Relaxed point defects in CaBiPd6 (Fm-3m)

Each is one defect in a periodic cell, named by the atoms that it adds and removes. Nearby atoms may have rearranged, and its site needn't be the most stable one. Unless it was free, the lattice is the bulk crystal's, which may come from another functional.

One interstitial H atom (BiCaHPd6), relaxed in r2SCAN with the lattice free:
9
Lattice="4.1027 -4.1027 -0.0045 -0.0045 -4.1027 4.1027 -4.1027 -0.0045 -4.1027" pbc="T T T"
Pd -1.948 -2.24 -4.019
Pd -1.945 -4.284 -1.978
Pd -3.986 -2.24 -1.981
Pd 0.095 -2.243 -1.978
Pd -1.948 -0.202 -1.981
Bi 0.109 -4.297 0.076
Pd -1.945 -2.243 0.062
Ca 0.105 -0.186 0.072
H 2.275 -6.464 2.242
